Relaxed structures from a DFT study of the reaction PH3(g) → PH2* + H* (dissociative adsorption) at the two atoms of one dimer (bare Si and bare Si) on clean Si0.25Ge0.75(001)-2×1

They can include metastable forms and reference structures, such as a clean host or a free molecule. Learned potentials proposed many of the starting structures, and made any amorphous part.

A slab (Ge83H35PSi29), relaxed in r2SCAN+rVV10 with the first 64 atoms held:
148
Lattice="15.8444 0 0 0 15.8444 0 0 0 25" pbc="T T F"
H 1.981 0.81 6
H 5.942 0.81 6
H 9.903 0.81 6
H 13.864 0.81 6
H 1.981 3.152 6
H 5.942 3.152 6
H 9.903 3.152 6
H 13.864 3.152 6
H 1.981 4.771 6
H 5.942 4.809 6.032
H 9.903 4.771 6
H 13.864 4.771 6
H 1.981 7.113 6
H 5.942 7.075 6.032
H 9.903 7.113 6
H 13.864 7.113 6
H 1.981 8.732 6
H 5.942 8.732 6
H 9.903 8.732 6
H 13.864 8.77 6.032
H 13.864 11.036 6.032
H 1.981 11.074 6
H 5.942 11.074 6
H 9.903 11.074 6
H 1.981 12.731 6.032
H 5.942 12.731 6.032
H 9.903 12.693 6
H 13.864 12.693 6
H 1.981 14.997 6.032
H 5.942 14.997 6.032
H 9.903 15.035 6
H 13.864 15.035 6
Ge 1.981 1.981 7
Ge 5.942 1.981 7
Ge 9.903 1.981 7
Ge 13.864 1.981 7
Ge 1.981 5.942 7
Si 5.942 5.942 7
Ge 9.903 5.942 7
Ge 13.864 5.942 7
Ge 1.981 9.903 7
Ge 5.942 9.903 7
Ge 9.903 9.903 7
Si 13.864 9.903 7
Si 1.981 13.864 7
Si 5.942 13.864 7
Ge 9.903 13.864 7
Ge 13.864 13.864 7
Ge 0 1.981 8.401
Ge 3.961 1.981 8.401
Si 7.922 1.981 8.401
Ge 11.883 1.981 8.401
Ge 0 5.942 8.401
Si 3.961 5.942 8.401
Ge 7.922 5.942 8.401
Ge 11.883 5.942 8.401
Ge 0 9.903 8.401
Ge 3.961 9.903 8.401
Ge 7.922 9.903 8.401
Si 11.883 9.903 8.401
Ge 0 13.864 8.401
Ge 3.961 13.864 8.401
Si 7.922 13.864 8.401
Ge 11.883 13.864 8.401
Si 7.902 0.003 9.717
Si 11.905 11.859 9.738
Ge 3.987 0 9.819
Ge 11.971 0.002 9.822
Si 15.829 0.003 9.792
Ge 7.839 3.934 9.787
Ge 3.983 3.989 9.781
Ge 11.892 3.96 9.825
Ge 15.773 3.962 9.812
Ge 0.025 7.923 9.823
Ge 3.994 7.895 9.796
Ge 7.912 7.919 9.819
Ge 11.95 7.945 9.785
Ge 3.945 11.882 9.82
Ge 7.875 11.911 9.789
Si 15.822 11.88 9.779
Ge 9.841 3.941 11.121
Ge 1.96 3.97 11.104
Si 2.022 7.951 11.123
Ge 9.949 7.95 11.14
Si 1.925 11.847 11.088
Ge 9.927 11.88 11.087
Si 1.962 15.824 11.068
Ge 9.886 15.798 11.063
Ge 13.842 11.892 11.2
Ge 6.004 0 11.255
Si 13.935 0.031 11.257
Ge 13.832 3.935 11.336
Ge 5.904 3.972 11.32
Ge 5.958 7.919 11.301
Ge 13.9 7.922 11.29
Ge 5.915 11.897 11.3
Ge 1.976 1.935 12.445
Si 1.98 9.913 12.409
Ge 1.984 13.844 12.417
Si 9.875 13.851 12.433
Ge 9.872 1.93 12.489
Ge 9.906 5.931 12.515
Ge 1.97 5.972 12.469
Si 9.901 9.928 12.459
Si 13.866 1.934 12.697
Ge 13.869 9.93 12.715
Ge 13.859 13.899 12.664
Ge 5.899 1.967 12.756
Ge 13.919 5.948 12.781
Ge 5.943 5.96 12.794
Ge 5.934 9.907 12.751
Ge 5.956 13.881 12.765
Si 3.819 1.845 14.017
Ge 11.824 1.851 14.017
Ge 0.042 2.11 14.029
Si 0.154 5.866 14.019
Ge 3.808 9.801 14.018
Ge 11.759 9.802 14.013
Ge 0.153 9.99 13.965
Ge 8.057 10.035 14.039
Ge 0.077 13.734 14.033
Si 8.073 13.775 13.976
Si 3.852 14.034 13.997
Ge 11.753 14.037 13.971
Ge 7.968 2.065 14.133
Ge 3.845 6.097 14.113
Ge 11.83 6.083 14.103
Ge 8.023 5.846 14.156
Ge 0.98 0.008 14.84
Ge 2.957 3.943 14.814
Si 8.957 7.941 14.806
Ge 10.853 11.933 14.803
Ge 2.968 11.959 14.785
Si 8.922 15.831 14.754
Ge 10.947 3.957 14.885
Si 0.842 7.907 14.983
Si 11.191 7.966 15.508
Si 8.553 11.961 15.483
Ge 3.381 0.007 15.59
Ge 11.217 0.003 15.632
Ge 0.577 4.009 15.593
Ge 0.608 11.855 15.623
Ge 8.557 3.938 15.74
Ge 3.258 7.979 15.711
H 14.057 7.973 16.731
P 15.461 7.975 16.913
H 15.646 9.108 17.728
H 15.636 6.919 17.828

A slab (Ge83H35PSi29), relaxed in r2SCAN+rVV10 with the first 64 atoms held:
148
Lattice="15.8444 0 0 0 15.8444 0 0 0 25" pbc="T T F"
H 1.981 0.81 6
H 5.942 0.81 6
H 9.903 0.81 6
H 13.864 0.81 6
H 1.981 3.152 6
H 5.942 3.152 6
H 9.903 3.152 6
H 13.864 3.152 6
H 1.981 4.771 6
H 5.942 4.809 6.032
H 9.903 4.771 6
H 13.864 4.771 6
H 1.981 7.113 6
H 5.942 7.075 6.032
H 9.903 7.113 6
H 13.864 7.113 6
H 1.981 8.732 6
H 5.942 8.732 6
H 9.903 8.732 6
H 13.864 8.77 6.032
H 13.864 11.036 6.032
H 1.981 11.074 6
H 5.942 11.074 6
H 9.903 11.074 6
H 1.981 12.731 6.032
H 5.942 12.731 6.032
H 9.903 12.693 6
H 13.864 12.693 6
H 1.981 14.997 6.032
H 5.942 14.997 6.032
H 9.903 15.035 6
H 13.864 15.035 6
Ge 1.981 1.981 7
Ge 5.942 1.981 7
Ge 9.903 1.981 7
Ge 13.864 1.981 7
Ge 1.981 5.942 7
Si 5.942 5.942 7
Ge 9.903 5.942 7
Ge 13.864 5.942 7
Ge 1.981 9.903 7
Ge 5.942 9.903 7
Ge 9.903 9.903 7
Si 13.864 9.903 7
Si 1.981 13.864 7
Si 5.942 13.864 7
Ge 9.903 13.864 7
Ge 13.864 13.864 7
Ge 0 1.981 8.401
Ge 3.961 1.981 8.401
Si 7.922 1.981 8.401
Ge 11.883 1.981 8.401
Ge 0 5.942 8.401
Si 3.961 5.942 8.401
Ge 7.922 5.942 8.401
Ge 11.883 5.942 8.401
Ge 0 9.903 8.401
Ge 3.961 9.903 8.401
Ge 7.922 9.903 8.401
Si 11.883 9.903 8.401
Ge 0 13.864 8.401
Ge 3.961 13.864 8.401
Si 7.922 13.864 8.401
Ge 11.883 13.864 8.401
Si 7.908 0.003 9.717
Si 11.915 11.859 9.733
Ge 3.981 0.002 9.814
Ge 11.965 0.001 9.826
Si 15.819 0.002 9.797
Ge 7.846 3.932 9.783
Ge 3.98 3.995 9.79
Ge 11.892 3.958 9.819
Ge 15.763 3.962 9.809
Ge 0.013 7.923 9.831
Ge 3.991 7.893 9.795
Ge 7.926 7.919 9.821
Ge 11.943 7.944 9.794
Ge 3.937 11.882 9.82
Ge 7.89 11.911 9.78
Si 15.814 11.882 9.777
Ge 9.847 3.938 11.114
Ge 1.943 3.983 11.106
Si 2.019 7.964 11.124
Si 1.913 11.856 11.086
Ge 9.938 11.874 11.078
Si 1.958 15.832 11.063
Ge 9.882 15.799 11.076
Ge 6.002 0.011 11.239
Ge 9.948 7.945 11.169
Ge 13.847 11.888 11.208
Si 13.925 0.015 11.269
Ge 13.828 3.93 11.338
Ge 5.915 3.966 11.318
Ge 5.964 7.907 11.288
Ge 13.891 7.931 11.309
Ge 5.925 11.899 11.274
Ge 1.977 1.944 12.44
Si 1.976 9.922 12.414
Si 9.938 13.842 12.416
Ge 1.974 13.853 12.419
Ge 9.882 1.939 12.49
Ge 9.915 5.91 12.52
Ge 1.98 5.996 12.494
Si 9.969 9.936 12.462
Si 13.866 1.927 12.697
Ge 5.935 9.909 12.713
Ge 13.831 9.934 12.741
Ge 5.939 13.884 12.731
Ge 13.815 13.887 12.687
Ge 5.916 1.963 12.759
Ge 13.913 5.942 12.783
Ge 5.979 5.952 12.791
Si 8.074 13.88 13.901
Si 3.829 1.846 14.003
Ge 11.829 1.847 14.027
Ge 0.049 2.086 14.022
Ge 3.829 9.822 13.998
Ge 8.067 9.947 13.968
Ge 0.121 9.964 13.99
Ge 0.056 13.708 14.031
Ge 11.714 13.849 14.013
Si 3.854 14.042 13.99
Ge 7.986 2.076 14.139
Si 0.117 5.827 14.081
Ge 3.888 6.076 14.107
Ge 11.832 6.066 14.117
Ge 11.733 9.995 14.071
Ge 8.042 5.824 14.165
Si 9.005 0.023 14.748
Si 0.987 7.873 14.745
Ge 2.975 3.935 14.827
Si 9.013 7.908 14.796
Ge 2.975 11.967 14.787
Ge 0.972 15.821 14.832
Ge 10.947 3.945 14.907
Si 8.951 11.962 14.983
Si 11.216 8.017 15.404
Ge 3.38 0.012 15.583
Ge 0.589 3.961 15.625
Ge 3.266 7.976 15.647
Ge 0.613 11.839 15.637
Ge 11.341 11.947 15.623
Ge 11.276 15.784 15.572
Ge 8.552 3.932 15.764
H 6.388 11.954 16.899
P 7.797 11.952 16.961
H 8.038 10.847 17.799
H 8.033 13.029 17.838

A slab (Ge83H35PSi29), relaxed in r2SCAN+rVV10 with the first 64 atoms held:
148
Lattice="15.8444 0 0 0 15.8444 0 0 0 25" pbc="T T F"
H 1.981 0.81 6
H 5.942 0.81 6
H 9.903 0.81 6
H 13.864 0.81 6
H 1.981 3.152 6
H 5.942 3.152 6
H 9.903 3.152 6
H 13.864 3.152 6
H 1.981 4.771 6
H 5.942 4.809 6.032
H 9.903 4.771 6
H 13.864 4.771 6
H 1.981 7.113 6
H 5.942 7.075 6.032
H 9.903 7.113 6
H 13.864 7.113 6
H 1.981 8.732 6
H 5.942 8.732 6
H 9.903 8.732 6
H 13.864 8.77 6.032
H 13.864 11.036 6.032
H 1.981 11.074 6
H 5.942 11.074 6
H 9.903 11.074 6
H 1.981 12.731 6.032
H 5.942 12.731 6.032
H 9.903 12.693 6
H 13.864 12.693 6
H 1.981 14.997 6.032
H 5.942 14.997 6.032
H 9.903 15.035 6
H 13.864 15.035 6
Ge 1.981 1.981 7
Ge 5.942 1.981 7
Ge 9.903 1.981 7
Ge 13.864 1.981 7
Ge 1.981 5.942 7
Si 5.942 5.942 7
Ge 9.903 5.942 7
Ge 13.864 5.942 7
Ge 1.981 9.903 7
Ge 5.942 9.903 7
Ge 9.903 9.903 7
Si 13.864 9.903 7
Si 1.981 13.864 7
Si 5.942 13.864 7
Ge 9.903 13.864 7
Ge 13.864 13.864 7
Ge 0 1.981 8.401
Ge 3.961 1.981 8.401
Si 7.922 1.981 8.401
Ge 11.883 1.981 8.401
Ge 0 5.942 8.401
Si 3.961 5.942 8.401
Ge 7.922 5.942 8.401
Ge 11.883 5.942 8.401
Ge 0 9.903 8.401
Ge 3.961 9.903 8.401
Ge 7.922 9.903 8.401
Si 11.883 9.903 8.401
Ge 0 13.864 8.401
Ge 3.961 13.864 8.401
Si 7.922 13.864 8.401
Ge 11.883 13.864 8.401
Si 7.902 0 9.714
Si 11.903 11.858 9.738
Ge 3.992 0 9.82
Ge 11.965 0.001 9.823
Si 15.829 0.003 9.793
Ge 7.85 3.932 9.784
Ge 3.983 3.994 9.788
Ge 11.889 3.959 9.821
Ge 15.764 3.962 9.809
Ge 0.023 7.922 9.827
Ge 3.997 7.893 9.799
Ge 7.911 7.924 9.813
Ge 11.943 7.945 9.787
Ge 3.946 11.881 9.822
Ge 7.882 11.912 9.789
Si 15.817 11.881 9.778
Ge 9.847 3.947 11.125
Ge 1.946 3.981 11.103
Si 2.024 7.963 11.127
Ge 9.936 7.961 11.14
Si 1.919 11.854 11.084
Ge 9.93 11.883 11.095
Si 1.966 15.83 11.066
Ge 9.877 15.804 11.064
Ge 13.841 11.885 11.202
Ge 6.011 -0.001 11.256
Si 13.933 0.024 11.254
Ge 13.828 3.929 11.335
Ge 5.917 3.963 11.315
Ge 5.966 7.914 11.302
Ge 13.897 7.916 11.293
Ge 5.923 11.898 11.296
Ge 1.986 1.946 12.439
Si 1.984 9.922 12.415
Ge 1.99 13.849 12.418
Si 9.882 13.857 12.433
Ge 9.89 1.928 12.478
Ge 1.984 5.991 12.494
Ge 9.919 5.95 12.494
Si 9.911 9.933 12.469
Si 13.867 1.923 12.695
Ge 5.964 9.909 12.744
Ge 13.868 9.921 12.719
Ge 13.862 13.891 12.663
Ge 5.931 1.965 12.76
Ge 5.991 5.946 12.788
Ge 13.911 5.939 12.783
Ge 5.974 13.879 12.765
Si 3.839 1.844 14.003
Ge 11.811 1.824 13.986
Ge 0.052 2.083 14.014
Ge 3.838 9.822 13.997
Ge 11.767 9.787 14.034
Ge 0.136 9.962 13.998
Ge 0.079 13.706 14.034
Si 8.087 13.768 13.987
Si 3.867 14.032 13.99
Ge 11.757 14.017 13.973
Ge 8.009 2.069 14.135
Si 0.116 5.829 14.077
Ge 3.895 6.076 14.105
Ge 11.795 6.065 14.053
Ge 8.07 10.039 14.051
Ge 8.063 5.831 14.154
Si 0.998 7.868 14.745
Si 8.943 15.823 14.749
Ge 2.991 3.933 14.836
Si 8.973 7.939 14.779
Ge 10.857 11.916 14.816
Ge 2.985 11.962 14.798
Ge 0.988 15.825 14.825
Ge 11.058 3.929 15.043
Si 11.19 7.931 15.496
Si 8.555 11.96 15.497
Ge 3.387 0.006 15.58
Ge 0.594 3.961 15.612
Ge 3.273 7.976 15.645
Ge 0.614 11.837 15.648
Ge 11.232 15.836 15.617
Ge 8.579 3.933 15.769
H 13.671 3.923 16.982
P 12.263 3.889 17.102
H 12.082 2.766 17.932
H 12.034 4.943 18.008
